Relaxed structures from a DFT study of one Sc atom on free-standing pristine monolayer GaS

They can include metastable forms and reference structures, such as a clean host or a free molecule. Learned potentials proposed many of the starting structures, and made any amorphous part.

A slab (Ga32S32Sc, net moment 1 μB), relaxed in r2SCAN+rVV10:
65
Lattice="14.3082 0 0 -7.1541 12.3913 0 0 0 19" pbc="T T F"
S 3.381 10.336 6.883
S 12.511 1.3 6.96
S 8.918 1.088 7.211
S 10.7 4.276 7.197
S -0.082 10.33 7.248
S 1.851 1.097 7.286
S 5.367 1.095 7.267
S 0.032 4.235 7.277
S 3.59 4.236 7.327
S 7.148 4.21 7.28
S -1.799 7.295 7.317
S 1.795 7.302 7.315
S 5.402 7.319 7.347
S 8.92 7.339 7.306
S -3.59 10.375 7.308
S 7.111 10.536 7.667
Ga 4.891 11.645 8.003
Ga -0.007 2.134 8.24
Ga 10.73 2.191 8.195
Ga 1.758 11.357 8.209
Ga 7.166 2.132 8.324
Ga -1.805 5.213 8.332
Ga 8.933 5.255 8.349
Ga 3.619 2.164 8.367
Ga 5.389 5.246 8.407
Ga 1.802 5.263 8.409
Ga -3.595 8.307 8.399
Ga 0.002 8.296 8.397
Ga 3.614 8.349 8.394
Ga -1.787 11.423 8.35
Ga 7.153 8.329 8.494
Ga -5.219 11.488 8.459
Ga 4.706 10.029 10.022
Sc 6.578 11.728 10.102
Ga 10.79 2.037 10.627
Ga 0.006 2.137 10.735
Ga 1.805 11.289 10.68
Ga 3.634 2.132 10.803
Ga 7.2 2.085 10.756
Ga -1.821 5.155 10.77
Ga 1.754 5.169 10.845
Ga 5.405 5.211 10.843
Ga 8.967 5.174 10.793
Ga -0.032 8.242 10.849
Ga -3.592 8.253 10.841
Ga -1.722 11.396 10.781
Ga 3.337 7.934 10.93
Ga 7.174 8.309 10.912
Ga -5.088 11.367 10.98
S 12.556 0.95 11.629
S 9.018 0.991 11.713
S 10.739 4.065 11.809
S 0.018 10.35 11.836
S 1.825 1.118 11.87
S 5.414 1.067 11.858
S -0.042 4.1 11.858
S 7.195 4.125 11.871
S 3.593 4.178 11.891
S -1.827 7.198 11.883
S 8.975 7.194 11.937
S 3.381 10.132 11.889
S 5.364 7.25 11.956
S -3.387 10.309 11.974
S 7.41 10.343 11.988
S 1.552 7.09 12.117

A slab (Ga32S32Sc, net moment 1 μB), relaxed in r2SCAN+rVV10:
65
Lattice="14.3082 0 0 -7.1541 12.3913 0 0 0 19" pbc="T T F"
S 12.515 1.404 6.839
S 1.85 1.034 7.212
S 8.882 1.03 7.216
S 3.573 4.16 7.248
S 0.05 4.309 7.151
S 10.671 4.312 7.155
S 1.771 7.314 7.194
S 8.936 7.325 7.21
S 5.365 1.059 7.261
S 7.155 4.16 7.253
S 5.358 7.205 7.328
S -1.797 7.343 7.265
S -3.61 10.387 7.336
S 0.032 10.388 7.339
S 3.712 10.476 7.585
S 7.015 10.5 7.604
Ga 0.048 2.204 8.042
Ga 10.681 2.207 8.044
Ga -1.792 5.249 8.243
Ga 3.583 2.1 8.319
Ga 7.147 2.098 8.32
Ga 1.818 5.27 8.304
Ga 8.905 5.277 8.31
Ga 5.362 5.142 8.351
Ga 3.536 8.202 8.432
Ga 7.164 8.212 8.45
Ga -3.61 8.311 8.368
Ga 0.02 8.308 8.363
Ga -1.791 11.398 8.367
Ga -5.388 11.426 8.457
Ga 1.82 11.418 8.455
Sc 12.525 0.149 8.924
Ga 5.356 9.849 9.266
Ga 0.086 2.101 10.538
Ga 10.648 2.095 10.537
Ga -1.79 5.179 10.673
Ga 1.79 5.195 10.749
Ga 3.587 2.079 10.757
Ga 7.143 2.077 10.758
Ga 5.365 5.133 10.786
Ga 8.943 5.195 10.755
Ga -3.596 8.249 10.817
Ga 0.018 8.248 10.811
Ga -1.79 11.369 10.801
Ga 3.54 8.189 10.886
Ga 7.209 8.177 10.899
Ga -5.363 11.355 10.888
Ga 1.794 11.351 10.887
Ga 5.359 11.059 11.31
S 12.523 1.029 11.48
S -0.021 4.088 11.711
S 10.753 4.084 11.712
S 1.746 1.1 11.81
S 8.985 1.097 11.809
S 3.553 4.126 11.841
S 7.176 4.125 11.841
S -1.788 7.197 11.828
S 5.365 1.054 11.859
S 5.365 7.162 11.908
S -3.548 10.324 11.907
S -0.029 10.324 11.898
S 9.033 7.147 11.982
S 1.709 7.154 11.964
S 7.31 10.202 12.15
S 3.418 10.198 12.161

A slab (Ga32S32Sc, net moment 1 μB), relaxed in r2SCAN+rVV10:
65
Lattice="14.3082 0 0 -7.1541 12.3913 0 0 0 19" pbc="T T F"
S 6.869 9.948 5.926
S 5.168 7.077 7.547
Ga 6.991 8.519 7.63
Sc 5.804 11.18 7.638
S 12.507 1.242 7.711
S 8.929 7.256 7.696
S 3.474 10.288 7.703
S 8.891 1.05 7.766
S 7.109 4.127 7.806
S -0.03 4.182 7.807
S 10.654 4.209 7.829
S 1.71 7.233 7.821
S -0.08 10.359 7.836
S 5.299 1.031 7.856
S 3.507 4.085 7.864
S -1.878 7.295 7.856
S 1.698 0.923 8.01
S -3.742 10.399 8.018
Ga 10.672 2.099 8.822
Ga 3.578 8.25 8.786
Ga 1.777 11.377 8.839
Ga -0.056 2.144 8.922
Ga 7.116 2.066 8.885
Ga -1.831 5.208 8.88
Ga 1.736 5.188 8.905
Ga 5.327 5.176 8.857
Ga 8.843 5.243 8.874
Ga -0.054 8.293 8.898
Ga 3.532 2.047 8.968
Ga -3.693 8.291 8.951
Ga -1.84 11.379 8.963
Ga -5.476 11.342 9.252
Ga 6.838 9.828 9.773
Ga 3.624 8.275 11.246
Ga 7.146 2.079 11.324
Ga 10.714 2.065 11.251
Ga -1.794 5.196 11.316
Ga 1.768 5.194 11.336
Ga 5.38 5.235 11.303
Ga 8.905 5.222 11.318
Ga -0.002 8.295 11.327
Ga 1.821 11.382 11.276
Ga -0.013 2.129 11.355
Ga 3.581 2.105 11.397
Ga -3.607 8.267 11.399
Ga -1.771 11.387 11.395
Ga 5.589 11.221 11.465
Ga 7.21 8.492 11.75
Ga -5.384 11.387 11.78
S 12.507 1.003 12.3
S 10.707 4.136 12.334
S 3.615 10.331 12.325
S 8.952 1.048 12.367
S -0.027 4.182 12.437
S 3.593 4.203 12.393
S 7.139 4.155 12.379
S -1.782 7.248 12.413
S 1.815 7.277 12.354
S 5.355 7.265 12.446
S 0.053 10.358 12.405
S 5.377 1.069 12.455
S 1.777 1.183 12.538
S 8.966 7.219 12.536
S -3.49 10.308 12.546
S 7.227 10.471 13.074

A slab (Ga32S32Sc, net moment 1 μB), relaxed in r2SCAN+rVV10:
65
Lattice="14.3082 0 0 -7.1541 12.3913 0 0 0 19" pbc="T T F"
S 2.996 10.102 6.7
Sc 5.143 11.262 6.676
S 12.52 1.278 7.117
S 7.322 10.287 7.34
S 5.345 1.047 7.374
S 8.937 1.049 7.378
S 0.012 4.134 7.417
S 3.571 4.14 7.367
S 7.149 4.15 7.363
S 10.709 4.151 7.401
S -1.812 7.227 7.358
S 1.786 7.2 7.409
S 8.955 7.23 7.429
S 5.396 7.264 7.406
S -0.122 10.337 7.399
S 1.791 1.027 7.463
S -3.596 10.344 7.454
Ga 3.643 8.494 8.347
Ga 1.79 11.3 8.309
Ga 7.13 2.088 8.436
Ga 10.764 2.054 8.416
Ga 5.352 5.168 8.44
Ga -0.012 8.238 8.426
Ga -0.04 2.054 8.457
Ga 3.597 2.105 8.479
Ga -1.792 5.178 8.453
Ga 1.796 5.177 8.473
Ga 8.931 5.164 8.472
Ga -3.558 8.256 8.494
Ga 7.17 8.264 8.519
Ga -1.828 11.396 8.5
Ga -5.339 11.383 8.571
Ga 5.296 10.622 9.128
Ga 3.564 8.366 10.833
Ga 1.888 11.32 10.8
Ga -0.033 2.049 10.917
Ga 10.806 2.03 10.871
Ga 3.605 2.094 10.918
Ga 7.15 2.085 10.87
Ga -1.777 5.177 10.891
Ga 1.813 5.165 10.893
Ga 5.37 5.173 10.878
Ga 8.946 5.158 10.897
Ga -0.007 8.249 10.859
Ga -3.545 8.253 10.934
Ga -1.772 11.394 10.916
Ga 7.186 8.339 10.979
Ga -5.357 11.325 11.029
Ga 5.52 11.346 11.36
S 8.967 1.01 11.848
S 10.744 4.106 11.931
S 1.8 7.246 11.914
S 5.341 7.273 11.885
S 0.057 10.344 11.877
S 1.798 1.059 11.969
S 5.39 1.06 11.998
S 0.013 4.134 11.95
S 7.154 4.139 11.968
S 3.599 4.154 11.993
S -1.762 7.223 11.999
S 8.971 7.207 11.988
S -3.512 10.322 12.018
S 3.524 10.32 12.116
S 12.54 1.123 12.157
S 7.336 10.253 12.324

A slab (Ga32S32Sc, net moment 1 μB), relaxed in r2SCAN+rVV10:
65
Lattice="14.3082 0 0 -7.1541 12.3913 0 0 0 19" pbc="T T F"
S 4.304 10.754 6.394
Sc 6.25 11.874 6.716
S 1.736 1.006 7.8
S 5.362 1.021 7.919
S 8.892 1.032 7.857
S 12.529 1.364 7.899
S 3.562 4.138 7.919
S 7.152 4.132 7.912
S 0.055 4.236 7.872
S 10.712 4.181 7.872
S 5.337 7.189 7.858
S 8.973 7.192 7.873
S -1.75 7.254 7.94
S 1.831 7.293 7.925
S 7.442 10.174 7.901
S -3.461 10.325 7.872
S 0.075 10.335 7.926
Ga 4.095 10.627 8.71
Ga 3.564 2.061 8.944
Ga 7.149 2.071 8.986
Ga 10.6 2.13 8.951
Ga 0.07 2.196 8.965
Ga -1.784 5.171 8.965
Ga 1.806 5.241 9.004
Ga 5.365 5.161 8.986
Ga 8.945 5.168 8.984
Ga 7.141 8.12 8.951
Ga -3.571 8.266 8.965
Ga 0.047 8.291 9.029
Ga -1.716 11.339 9.004
Ga -5.22 11.359 8.965
Ga 3.615 8.221 9.08
Ga 1.769 11.417 9.081
Ga 5.167 11.248 10.935
Ga 3.523 2.037 11.396
Ga -0.005 2.06 11.376
Ga 7.147 2.057 11.428
Ga 10.663 2.063 11.378
Ga -1.81 5.14 11.404
Ga 1.749 5.169 11.446
Ga 5.352 5.166 11.429
Ga 8.926 5.157 11.424
Ga 7.115 8.208 11.378
Ga -3.61 8.259 11.404
Ga -1.807 11.327 11.445
Ga -5.376 11.362 11.376
Ga 3.527 8.168 11.514
Ga -0.007 8.26 11.478
Ga 1.682 11.365 11.515
S 12.478 0.904 12.186
S 7.018 10.36 12.185
S 3.539 10.307 12.425
S 1.745 1.011 12.482
S 5.326 1.029 12.462
S -0.039 4.094 12.493
S 3.551 4.103 12.462
S 7.137 4.123 12.494
S 10.718 4.111 12.482
S -1.83 7.208 12.471
S 8.917 7.232 12.482
S -3.631 10.315 12.493
S 8.921 1.065 12.554
S 1.72 7.178 12.606
S 5.38 7.198 12.555
S -0.08 10.297 12.605

A slab (Ga32S32Sc, net moment 1 μB), relaxed in r2SCAN+rVV10:
65
Lattice="14.3082 0 0 -7.1541 12.3913 0 0 0 19" pbc="T T F"
S 2.906 10.621 6.428
Sc 5.078 11.373 6.823
S 12.534 1.34 7.487
S 5.332 1.079 7.742
S 8.902 1.163 7.73
S 1.785 1.033 7.8
S 0.075 4.244 7.821
S 3.588 4.181 7.835
S 7.152 4.175 7.789
S 10.728 4.234 7.757
S -1.754 7.276 7.775
S 8.959 7.259 7.836
S -0.115 10.347 7.783
S -3.641 10.353 7.806
S 5.411 7.203 7.878
S 1.949 7.408 7.876
S 7.096 10.287 7.914
Ga 1.942 11.318 8.4
Ga 10.747 2.129 8.739
Ga -0.008 2.116 8.795
Ga 7.116 2.107 8.836
Ga -1.772 5.223 8.848
Ga -1.845 11.422 8.846
Ga 3.579 2.1 8.869
Ga 5.391 5.15 8.938
Ga 8.946 5.18 8.878
Ga 1.852 5.303 8.91
Ga -3.539 8.288 8.88
Ga 0.039 8.304 8.866
Ga -5.391 11.389 8.923
Ga 7.181 8.189 8.978
Ga 3.764 8.329 9.062
Ga 4.903 10.584 9.329
Ga 1.946 11.252 11.004
Ga -0.023 2.036 11.246
Ga 10.795 2.039 11.178
Ga 3.594 2.07 11.309
Ga 7.145 2.053 11.256
Ga 8.961 5.136 11.312
Ga -1.779 5.174 11.283
Ga 1.807 5.185 11.342
Ga 0.023 8.229 11.297
Ga -3.543 8.257 11.319
Ga -1.795 11.392 11.263
Ga 5.405 5.144 11.38
Ga 7.184 8.245 11.435
Ga -5.375 11.332 11.369
Ga 3.585 8.165 11.507
Ga 5.385 11.257 11.569
S 8.993 0.937 12.116
S 0.083 10.376 12.167
S 1.776 1.044 12.346
S -0.001 4.096 12.325
S 10.761 4.076 12.322
S 5.381 1.036 12.385
S 12.523 1.033 12.38
S 3.587 4.119 12.41
S 7.204 4.077 12.407
S -1.768 7.225 12.394
S 9.006 7.19 12.413
S -3.54 10.329 12.385
S 1.727 7.187 12.51
S 5.438 7.173 12.531
S 3.481 10.278 12.52
S 7.239 10.278 12.572

A slab (Ga32S32Sc, net moment 1 μB), relaxed in r2SCAN+rVV10:
65
Lattice="14.3082 0 0 -7.1541 12.3913 0 0 0 19" pbc="T T F"
S -0.003 4.256 7.041
S 1.683 7.179 7.042
S 5.389 1.044 7.123
S 12.591 1.163 7.136
S 3.575 4.14 7.13
S 7.163 4.117 7.122
S 10.72 4.155 7.142
S -1.843 7.266 7.142
S 8.916 7.252 7.122
S 3.503 10.212 7.137
S -3.604 10.348 7.123
S -0.022 10.334 7.137
S 8.992 1.012 7.164
S 1.808 1.071 7.178
S 5.349 7.204 7.177
S 7.065 10.385 7.29
Ga 3.616 2.085 8.213
Ga 7.184 2.056 8.204
Ga 10.77 2.089 8.221
Ga 0.064 2.281 8.17
Ga 5.375 5.131 8.213
Ga -1.802 5.201 8.202
Ga 1.774 5.178 8.196
Ga 8.927 5.186 8.197
Ga 3.428 8.108 8.169
Ga -3.624 8.294 8.224
Ga -0.035 8.266 8.201
Ga 1.788 11.325 8.219
Ga -1.809 11.372 8.197
Ga 7.15 8.251 8.268
Ga -5.353 11.377 8.265
Ga 5.015 10.152 8.89
Ga 6.242 12.279 8.894
Ga 0.022 2.141 10.647
Ga 3.601 2.085 10.649
Ga 7.158 2.073 10.644
Ga 5.368 5.145 10.648
Ga -1.778 5.18 10.648
Ga 1.771 5.181 10.642
Ga 8.935 5.181 10.631
Ga 3.531 8.217 10.643
Ga -0.004 8.258 10.647
Ga -1.801 11.369 10.632
Ga 10.727 2.111 10.662
Ga 7.175 8.231 10.699
Ga -3.597 8.281 10.669
Ga -5.325 11.37 10.696
Ga 1.748 11.354 10.66
Sc 5.412 11.339 11.321
S 5.377 1.039 11.721
S 8.95 1.037 11.718
S 1.794 1.071 11.712
S 3.567 4.146 11.716
S 7.161 4.131 11.723
S 10.712 4.176 11.706
S -1.8 7.243 11.71
S 5.342 7.217 11.711
S -0.043 10.331 11.709
S 0.012 4.198 11.755
S 1.743 7.197 11.751
S 8.969 7.187 11.763
S -3.522 10.338 11.762
S 12.526 1.326 11.897
S 3.331 10.187 11.89
S 7.432 10.175 11.959

A slab (Ga32S32Sc, net moment 1 μB), relaxed in r2SCAN+rVV10:
65
Lattice="14.3082 0 0 -7.1541 12.3913 0 0 0 19" pbc="T T F"
S 10.74 4.254 7.042
S 9.053 7.177 7.04
S 5.347 1.042 7.121
S 12.457 1.165 7.135
S 3.574 4.115 7.123
S 7.162 4.139 7.129
S 0.017 4.155 7.14
S -1.729 7.265 7.141
S 1.821 7.251 7.124
S 7.232 10.207 7.137
S -3.551 10.333 7.141
S 0.034 10.347 7.123
S 1.744 1.01 7.167
S 8.928 1.069 7.178
S 5.388 7.203 7.181
S 3.672 10.385 7.291
Ga -0.032 2.091 8.221
Ga 3.552 2.054 8.205
Ga 7.119 2.083 8.211
Ga 10.673 2.278 8.172
Ga 5.362 5.129 8.213
Ga -1.769 5.2 8.201
Ga 1.81 5.185 8.198
Ga 8.962 5.177 8.195
Ga 7.31 8.107 8.17
Ga -3.538 8.263 8.202
Ga 0.051 8.294 8.223
Ga -5.365 11.322 8.221
Ga -1.761 11.371 8.197
Ga 3.586 8.251 8.269
Ga 1.782 11.377 8.269
Ga 5.724 10.144 8.896
Ga 4.497 12.272 8.887
Ga 3.58 2.069 10.645
Ga 7.135 2.083 10.646
Ga 10.716 2.139 10.645
Ga 5.369 5.142 10.649
Ga -1.791 5.179 10.647
Ga 1.802 5.179 10.633
Ga 8.965 5.18 10.64
Ga 7.207 8.215 10.646
Ga -3.568 8.254 10.647
Ga -1.771 11.367 10.631
Ga 0.01 2.11 10.662
Ga 3.564 8.231 10.7
Ga 0.027 8.278 10.669
Ga -5.326 11.349 10.662
Ga 1.753 11.366 10.699
Sc 5.328 11.338 11.322
S 1.787 1.034 11.718
S 5.361 1.037 11.722
S 8.944 1.07 11.709
S 3.576 4.127 11.723
S 7.171 4.142 11.716
S 0.024 4.174 11.708
S -1.771 7.241 11.71
S 5.396 7.214 11.712
S -3.529 10.33 11.706
S 10.725 4.196 11.752
S 1.769 7.185 11.764
S 8.994 7.194 11.754
S -0.05 10.335 11.762
S 12.518 1.324 11.896
S 7.405 10.183 11.9
S 3.308 10.174 11.96

A slab (Ga32S32Sc, net moment 1 μB), relaxed in r2SCAN+rVV10:
65
Lattice="14.3082 0 0 -7.1541 12.3913 0 0 0 19" pbc="T T F"
S 11.78 1.462 6.361
Sc 13.67 0.366 7.11
S 5.335 1.028 7.938
S 8.855 0.984 7.903
S 7.136 4.14 7.893
S 10.727 4.229 7.904
S -1.767 7.239 7.928
S 8.93 7.256 7.938
S 0.001 10.3 7.928
S 1.77 1.007 8.005
S 0.005 4.054 7.999
S 3.565 4.127 7.977
S 1.803 7.219 7.997
S 5.361 7.239 7.977
S -3.571 10.321 7.972
S 3.646 10.359 7.999
S 7.166 10.352 8.005
Ga 10.957 1.933 8.477
Ga 7.146 2.08 8.983
Ga -1.773 5.17 8.994
Ga 5.38 5.153 9.026
Ga 8.925 5.162 8.983
Ga -3.56 8.236 9.019
Ga 0.001 8.259 9.036
Ga 1.789 11.339 8.995
Ga -1.759 11.354 9.018
Ga 3.612 2.088 9.063
Ga 1.761 5.138 9.064
Ga 7.15 8.217 9.064
Ga 3.584 8.296 9.065
Ga -5.315 11.328 9.106
Ga -0.151 2.013 9.213
Ga 5.336 11.514 9.215
Ga 10.883 1.975 11.085
Ga 7.174 2.077 11.406
Ga 8.941 5.138 11.406
Ga -1.747 5.163 11.427
Ga 1.808 11.32 11.428
Ga 3.593 2.041 11.51
Ga 1.786 5.148 11.501
Ga 5.392 5.146 11.468
Ga -3.553 8.235 11.459
Ga 0.007 8.255 11.478
Ga 3.588 8.269 11.501
Ga 7.181 8.255 11.511
Ga -5.348 11.347 11.548
Ga -1.755 11.349 11.459
Ga 0.043 2.076 11.618
Ga 5.377 11.312 11.62
S 9.053 1.064 12.306
S 10.758 4.016 12.305
S 5.417 1.023 12.528
S 3.6 4.119 12.547
S 7.181 4.113 12.532
S -1.781 7.209 12.545
S 5.385 7.211 12.547
S 8.976 7.186 12.528
S -3.536 10.301 12.54
S 0.019 10.326 12.545
S 1.844 1.006 12.637
S 12.497 1.044 12.556
S 0.001 4.166 12.623
S 1.798 7.221 12.553
S 3.545 10.304 12.625
S 7.204 10.287 12.639
